Relaxed surfaces of Nb3Mo (Pm-3n)

Miller indices refer to the conventional cell with roughly a = 5.2 Å. A slab's termination, or an adsorbate's site, needn't be the most stable one. Unless it was free, the lattice is the bulk crystal's, which may come from another functional.

A (111) slab with O added as an adsorbate (12 Mo, 36 Nb and 1 O atoms), relaxed in RPBE with the first 25 atoms held:
49
Lattice="7.4257 0 0 0 12.8618 0 0 0 23.8746" pbc="T T F"
Mo 7.339 0.041 6.536
Nb 3.162 0.438 7.046
Nb 5.711 2.478 7.018
Nb 2.682 3.505 7.084
Nb 6.643 6.755 7.078
Nb 1.589 8.849 7.13
Nb 6.044 10.094 7.062
Mo 0.04 4.315 7.678
Mo 3.653 10.741 7.749
Nb 0.926 1.538 8.385
Nb 4.627 4.814 8.42
Nb 1.859 6.455 8.427
Nb 0.808 11.3 8.425
Nb 5.612 0.055 8.47
Nb 4.667 7.979 8.456
Mo 3.714 2.156 9.102
Mo 7.398 8.563 9.126
Nb 1.825 4.316 9.933
Nb 2.798 9.131 9.911
Nb 2.8 12.324 9.939
Nb 6.514 2.687 9.978
Nb 6.486 5.845 9.966
Nb 5.558 10.707 9.987
Mo 0 0 10.687
Mo 3.713 6.431 10.687
Nb 1.864 2.154 11.38
Nb 0.926 7.025 11.398
Nb 0.924 10.19 11.43
Nb 4.628 0.524 11.47
Nb 4.615 3.71 11.453
Nb 5.61 8.549 11.476
Mo 3.72 10.695 12.205
Mo 0.008 4.3 12.254
Nb 2.75 4.903 12.896
Nb 5.542 6.404 12.933
Nb 2.776 8.069 12.939
Nb 1.855 12.833 12.923
Nb 6.606 1.541 12.962
Nb 6.514 11.28 13.014
Mo 3.738 2.138 13.644
Mo 7.418 8.552 13.725
Nb 5.745 3.986 14.233
Nb 1.339 2.85 14.281
Nb 0.712 6.141 14.279
Nb 4.701 9.348 14.352
Nb 4.355 12.299 14.408
Nb 1.88 10.504 14.451
Mo 0.122 12.84 14.829
O 3.63 10.682 15.552

A (111) slab (12 Mo and 36 Nb atoms), relaxed in RPBE with the first 25 atoms held:
48
Lattice="7.4257 0 0 0 12.8618 0 0 0 23.8746" pbc="T T F"
Mo 7.339 0.041 6.536
Nb 3.162 0.438 7.046
Nb 5.711 2.478 7.018
Nb 2.682 3.505 7.084
Nb 6.643 6.755 7.078
Nb 1.589 8.849 7.13
Nb 6.044 10.094 7.062
Mo 0.04 4.315 7.678
Mo 3.653 10.741 7.749
Nb 0.926 1.538 8.385
Nb 4.627 4.814 8.42
Nb 1.859 6.455 8.427
Nb 0.808 11.3 8.425
Nb 5.612 0.055 8.47
Nb 4.667 7.979 8.456
Mo 3.714 2.156 9.102
Mo 7.398 8.563 9.126
Nb 1.825 4.316 9.933
Nb 2.798 9.131 9.911
Nb 2.8 12.324 9.939
Nb 6.514 2.687 9.978
Nb 6.486 5.845 9.966
Nb 5.558 10.707 9.987
Mo 0 0 10.687
Mo 3.713 6.431 10.687
Nb 4.628 0.535 11.435
Nb 1.868 2.153 11.385
Nb 0.937 7.017 11.405
Nb 5.602 8.546 11.44
Nb 0.913 10.172 11.398
Nb 4.626 3.73 11.462
Mo 0.026 4.298 12.249
Mo 3.713 10.706 12.272
Nb 2.757 4.883 12.917
Nb 5.566 6.408 12.947
Nb 1.812 12.805 12.905
Nb 6.615 1.558 12.951
Nb 2.799 8.046 12.953
Nb 6.501 11.324 12.991
Mo 3.765 2.123 13.622
Mo 7.383 8.547 13.7
Nb 5.838 4.005 14.245
Nb 1.375 2.765 14.313
Nb 0.782 6.107 14.293
Nb 4.74 9.354 14.29
Nb 4.261 12.43 14.328
Nb 1.722 10.381 14.353
Mo 0.083 12.819 14.841
